Relaxed crystal structures

Rh2VSn (I4/mmm), relaxed in PBE:
{"group": "I4/mmm", "cell": {"a": 4.083, "c": 7.389}, "sites": [["V", "2a", 0, 0, 0], ["Sn", "2b", 0, 0, 0.5], ["Rh", "4d", 0, 0.5, 0.25]]}

Rh2TiSn (Fm-3m), relaxed in PBE:
{"group": "Fm-3m", "cell": {"a": 6.355}, "sites": [["Ti", "4a", 0, 0, 0], ["Sn", "4b", 0.5, 0.5, 0.5], ["Rh", "8c", 0.25, 0.25, 0.25]]}

Rh2VGa (Fm-3m), relaxed in PBE:
{"group": "Fm-3m", "cell": {"a": 6.072}, "sites": [["V", "4a", 0, 0, 0], ["Ga", "4b", 0.5, 0.5, 0.5], ["Rh", "8c", 0.25, 0.25, 0.25]]}

VRh2Zn (Fm-3m), relaxed in PBE:
{"group": "Fm-3m", "cell": {"a": 6.033}, "sites": [["V", "4a", 0, 0, 0], ["Zn", "4b", 0.5, 0.5, 0.5], ["Rh", "8c", 0.25, 0.25, 0.25]]}

V2Rh4ZnGa (P4/mmm), relaxed in PBE:
{"group": "P4/mmm", "cell": {"a": 4.333, "c": 5.903}, "sites": [["Ga", "1a", 0, 0, 0], ["Zn", "1d", 0.5, 0.5, 0.5], ["V", "1c", 0.5, 0.5, 0], ["V", "1b", 0, 0, 0.5], ["Rh", "4i", 0, 0.5, 0.2499]]}

VRh3Ga2 (P-3m1), relaxed in PBE:
{"group": "P-3m1", "cell": {"a": 4.289, "c": 5.272}, "sites": [["V", "1a", 0, 0, 0], ["Ga", "2d", "1/3", "2/3", 0.3223], ["Rh", "1b", 0, 0, 0.5], ["Rh", "2d", "1/3", "2/3", 0.831]]}

Rh2VSb (I4/mmm), relaxed in PBE:
{"group": "I4/mmm", "cell": {"a": 4.03, "c": 7.616}, "sites": [["V", "2a", 0, 0, 0], ["Sb", "2b", 0, 0, 0.5], ["Rh", "4d", 0, 0.5, 0.25]]}

Rh2VAl (Fm-3m), relaxed in PBE:
{"group": "Fm-3m", "cell": {"a": 6.055}, "sites": [["V", "4a", 0, 0, 0], ["Al", "4b", 0.5, 0.5, 0.5], ["Rh", "8c", 0.25, 0.25, 0.25]]}

Rh2VIn (Fm-3m), relaxed in PBE:
{"group": "Fm-3m", "cell": {"a": 6.286}, "sites": [["V", "4a", 0, 0, 0], ["In", "4b", 0.5, 0.5, 0.5], ["Rh", "8c", 0.25, 0.25, 0.25]]}

TiVRh4Ga2 (P4/mmm), relaxed in PBE:
{"group": "P4/mmm", "cell": {"a": 4.353, "c": 5.995}, "sites": [["V", "1a", 0, 0, 0], ["Ti", "1d", 0.5, 0.5, 0.5], ["Ga", "1c", 0.5, 0.5, 0], ["Ga", "1b", 0, 0, 0.5], ["Rh", "4i", 0, 0.5, 0.2485]]}

Rh2VGe (I4/mmm), relaxed in PBE:
{"group": "I4/mmm", "cell": {"a": 3.922, "c": 7.239}, "sites": [["V", "2a", 0, 0, 0], ["Ge", "2b", 0, 0, 0.5], ["Rh", "4d", 0, 0.5, 0.25]]}

V2Rh4GeAs (P4/mmm), relaxed in PBE:
{"group": "P4/mmm", "cell": {"a": 3.893, "c": 7.39}, "sites": [["V", "1a", 0, 0, 0], ["V", "1d", 0.5, 0.5, 0.5], ["Ge", "1c", 0.5, 0.5, 0], ["As", "1b", 0, 0, 0.5], ["Rh", "4i", 0, 0.5, 0.2452]]}

LiRh (P-6m2), relaxed in PBE:
{"group": "P-6m2", "cell": {"a": 2.664, "c": 4.359}, "sites": [["Rh", "1a", 0, 0, 0], ["Li", "1d", "1/3", "2/3", 0.5]]}
